Relaxed point defects in SnSeS3Sr3 (Pmn21)

Each is one defect in a periodic cell, named by the atoms that it adds and removes. Nearby atoms may have rearranged, and its site needn't be the most stable one. Unless it was free, the lattice is the bulk crystal's, which may come from another functional.

One Se vacancy (S48Se15Sn16Sr48), relaxed in r2SCAN:
127
Lattice="-8.5328 0 8.5694 8.5328 0 8.5694 0 24.2424 0" pbc="T T T"
Sn 0 1.63 0.02
S 0 4.55 0.026
Sr 0 7.601 0.035
S 0 10.618 0.03
Sr 0 13.64 0.033
S 0 16.661 0.034
Sr 0 19.678 0.03
Sr -2.104 4.579 2.204
Sr 2.104 4.579 2.204
S -2.142 7.61 2.163
S 2.142 7.61 2.163
Sr -2.134 10.622 2.173
Sr 2.134 10.622 2.173
S -2.135 13.645 2.174
S 2.134 13.645 2.174
Sr -2.139 16.665 2.174
Sr 2.139 16.665 2.174
S -2.139 19.699 2.176
S 2.139 19.699 2.176
S -4.269 4.567 4.32
S 4.269 4.567 4.32
S 0 4.699 4.306
Sr -4.262 7.598 4.316
Sr 0 7.619 4.312
Sr 4.261 7.598 4.316
S -4.267 10.615 4.317
S 0 10.639 4.316
S 4.267 10.615 4.317
Sr -4.266 13.638 4.318
Sr 0 13.649 4.314
Sr 4.265 13.638 4.318
S -4.269 16.659 4.318
S 0 16.687 4.301
S 4.268 16.659 4.318
Sr -4.247 19.689 4.333
Sr 0 19.702 4.324
Sr 4.247 19.689 4.333
Sn 0 0.793 4.457
Se -2.028 1.415 6.189
Se 2.028 1.415 6.189
Sn -1.747 22.825 6.334
Sn 1.747 22.825 6.334
Sr -6.393 4.575 6.447
Sr -2.103 4.56 6.405
Sr 2.103 4.56 6.405
Sr 6.393 4.575 6.447
S -6.401 7.593 6.458
S -2.138 7.591 6.468
S 2.137 7.591 6.468
S 6.401 7.593 6.458
Sr -6.399 10.615 6.46
Sr -2.133 10.614 6.459
Sr 2.133 10.614 6.459
Sr 6.398 10.615 6.46
S -6.4 13.637 6.46
S -2.131 13.632 6.459
S 2.131 13.632 6.459
S 6.399 13.637 6.46
Sr -2.126 16.648 6.459
Sr 2.126 16.648 6.459
Sr -6.397 16.653 6.462
Sr 6.397 16.653 6.462
S -2.101 19.62 6.452
S 2.101 19.62 6.452
S -6.402 19.681 6.465
S 6.402 19.681 6.465
Sn -6.443 22.652 6.469
Sn 6.443 22.652 6.469
Se 0 22.801 8.429
Sn -4.318 1.592 8.619
Sn 4.317 1.592 8.619
S 0 4.53 8.606
S -4.265 4.552 8.598
S 4.265 4.552 8.598
Sr -4.267 7.59 8.6
Sr 0 7.595 8.598
Sr 4.267 7.59 8.6
S -4.265 10.616 8.6
S 0 10.608 8.603
S 4.265 10.616 8.6
Sr -4.265 13.637 8.602
Sr 0 13.631 8.604
Sr 4.265 13.637 8.602
S 0 16.643 8.618
S -4.266 16.657 8.604
S 4.265 16.657 8.604
Sr -4.245 19.684 8.584
Sr 0 19.659 8.585
Sr 4.245 19.684 8.584
Sn 0 1.641 8.659
Se -4.598 22.743 8.671
Se 4.597 22.743 8.671
Se -6.363 1.512 10.464
Se -2.195 1.49 10.522
Se 2.194 1.49 10.522
Se 6.363 1.512 10.464
Sr -2.149 4.579 10.742
Sr 2.149 4.579 10.742
S -2.131 7.591 10.742
S 2.131 7.591 10.742
Sr -2.135 10.613 10.743
Sr 2.134 10.613 10.743
S -2.134 13.634 10.746
S 2.134 13.634 10.746
Sr -2.136 16.653 10.749
Sr 2.136 16.653 10.749
Sn -6.362 22.692 10.716
Sn 6.362 22.692 10.716
S -2.138 19.69 10.76
S 2.138 19.69 10.76
Sn -2.17 22.659 10.756
Sn 2.17 22.659 10.756
Se -4.261 22.788 12.593
Se 4.26 22.788 12.593
Se 0 22.758 12.674
Sn -4.22 1.536 12.837
Sn 4.22 1.536 12.837
Sn 0 1.576 12.892
S 0 4.571 12.885
Sr 0 7.597 12.887
S 0 10.613 12.886
Sr 0 13.634 12.887
S 0 16.654 12.89
Sr 0 19.672 12.882
Se -2.11 1.481 14.766
Se 2.109 1.481 14.766
Se 0 22.763 16.856
